Relaxed structures: I-42d CuInSe2(110) on F-43m ScNiSb(110)

1 cell of CuInSe2(110) on 2 of ScNiSb(110), with [1-1-1] along [1-1-2]; the film is strained by +4.8% and +4.5% in the plane and −3.6% along its normal. The learned potential PET-MAD placed the film on the substrate, for up to three pairs of terminations. DFT then relaxed up to 6 Å on each side of the interface, with the rest of the substrate held and the rest of the film rigid, and the same atoms of each slab alone.

The interface (11 Cu, 11 In, 22 Ni, 22 Sb, 22 Sc and 22 Se atoms), relaxed in r2SCAN+rVV10:
110
Lattice="4.2891 6.0657 0 -4.2891 6.0657 0 0 0 57.6" pbc="T T F"
Sb 0 3.015 7.126
Sb 0 9.081 7.126
Sc 0.001 6.031 7.328
Sc 0.001 12.096 7.328
Ni -2.145 4.454 7.428
Ni 2.144 4.454 7.428
Ni 0 1.508 9.423
Sb -2.145 6.076 9.408
Sb 2.144 6.076 9.408
Ni 0 7.574 9.423
Sc -2.142 9.093 9.378
Sc 2.147 9.093 9.378
Sb -0.001 3.034 11.541
Ni -2.145 4.547 11.543
Ni 2.144 4.547 11.543
Sc -4.287 6.067 11.543
Sc 0.002 6.067 11.543
Sb -0.001 9.1 11.541
Ni 0 1.516 13.669
Sc -2.145 3.033 13.669
Sc 2.145 3.033 13.669
Sb -2.145 6.066 13.669
Sb 2.145 6.066 13.669
Ni 0 7.582 13.669
Sc 0 0 15.814
Sb 0 3.033 15.814
Ni -2.145 4.549 15.814
Ni 2.145 4.549 15.814
Sc 0 6.066 15.814
Sb 0 9.099 15.814
Ni 0 1.516 17.958
Sc -2.145 3.033 17.958
Sc 2.145 3.033 17.958
Sb -2.145 6.066 17.958
Sb 2.145 6.066 17.958
Ni 0 7.582 17.958
Sc 0 0 20.103
Sb 0 3.033 20.103
Ni -2.145 4.549 20.103
Ni 2.145 4.549 20.103
Sc 0 6.066 20.103
Sb 0 9.099 20.103
Ni 0 1.516 22.247
Sc -2.145 3.033 22.247
Sc 2.145 3.033 22.247
Sb -2.145 6.066 22.247
Sb 2.145 6.066 22.247
Ni 0 7.582 22.247
Sc 0 0 24.388
Sb 0.003 3.025 24.377
Ni -2.143 4.556 24.379
Ni 2.144 4.552 24.392
Sc 0.002 6.066 24.396
Sb -0.005 9.091 24.383
Ni -0.001 1.5 26.526
Sc -2.14 3.042 26.482
Sc 2.134 3.034 26.527
Sb -2.152 6.075 26.531
Sb 2.159 6.058 26.54
Ni 0.002 7.573 26.546
Sb -0.095 3.067 28.611
Ni -2.159 4.599 28.581
Sb 0.052 9.175 28.605
Ni 2.142 4.519 28.656
Sc 0.059 6.112 28.746
Sc -0.028 0.111 28.829
Se -2.065 5.993 30.516
Se 2.201 6.053 30.591
In -2.285 8.797 30.559
Cu 0.726 7.971 30.733
Cu 2.565 4.697 32.626
Se 0.367 9.315 32.642
In -1.569 4.545 32.698
Se 0.672 3.147 32.839
Se 2.819 6.248 34.502
Cu 0.574 1.555 34.665
Se -1.704 6.223 34.746
In 0.545 7.621 34.657
Se 0.422 3.197 36.476
Cu -1.602 4.638 36.59
In 2.688 4.622 36.591
Se 0.664 9.262 36.707
Se -1.48 6.23 38.446
In 0.544 1.59 38.562
Cu 0.543 7.67 38.564
Se 2.566 6.23 38.676
Se 0.422 9.263 40.418
In -1.601 4.622 40.533
Cu 2.687 4.638 40.532
Se 0.664 3.197 40.649
Se 2.809 6.23 42.388
Cu 0.543 1.605 42.506
In 0.544 7.655 42.504
Se -1.723 6.23 42.618
Se 0.422 3.197 44.36
Cu -1.602 4.638 44.474
In 2.688 4.622 44.475
Se 0.664 9.262 44.591
Se -1.478 6.24 46.31
In 0.568 1.614 46.462
Se 2.578 6.269 46.532
Cu 0.53 7.692 46.522
Se 0.347 9.377 48.302
In -1.646 4.601 48.384
Se 0.664 3.276 48.52
Cu 2.613 4.854 48.525
Cu 0.5 1.236 49.744
In 0.669 7.201 49.681
Se -1.683 6.264 50.383
Se 2.849 6.185 50.498

The strained slab of I-42d CuInSe2(110) alone (11 Cu, 11 In and 22 Se atoms), relaxed in r2SCAN+rVV10:
44
Lattice="4.2891 6.0657 0 -4.2891 6.0657 0 0 0 33.6" pbc="T T F"
Se 2.527 6.205 6.841
Se -1.523 6.288 6.949
Cu 0.584 7.306 7.588
In 0.415 1.146 7.661
Cu 2.788 4.853 8.788
Se 0.437 9.352 8.811
In -1.551 4.621 8.943
Se 0.742 3.325 9.039
Cu 0.555 1.641 10.812
Se 2.802 6.27 10.794
In 0.527 7.689 10.869
Se -1.719 6.247 11.021
Se 0.427 3.203 12.744
Cu -1.597 4.644 12.858
In 2.694 4.628 12.858
Se 0.669 9.268 12.974
Se -1.474 6.236 14.714
In 0.549 1.596 14.829
Cu 0.548 7.676 14.831
Se 2.572 6.236 14.943
Se 0.427 9.269 16.686
In -1.595 4.628 16.8
Cu 2.693 4.644 16.8
Se 0.669 3.203 16.916
Se 2.815 6.236 18.656
Cu 0.548 1.611 18.773
In 0.549 7.661 18.771
Se -1.717 6.236 18.885
Se 0.427 3.203 20.628
Cu -1.597 4.644 20.742
In 2.694 4.628 20.742
Se 0.669 9.268 20.858
Se -1.473 6.246 22.577
In 0.574 1.62 22.729
Se 2.583 6.275 22.8
Cu 0.536 7.698 22.79
Se 0.352 9.383 24.57
In -1.641 4.607 24.652
Se 0.67 3.282 24.787
Cu 2.618 4.859 24.792
In 0.675 7.207 25.949
Cu 0.505 1.242 26.011
Se -1.678 6.27 26.651
Se 2.855 6.191 26.765
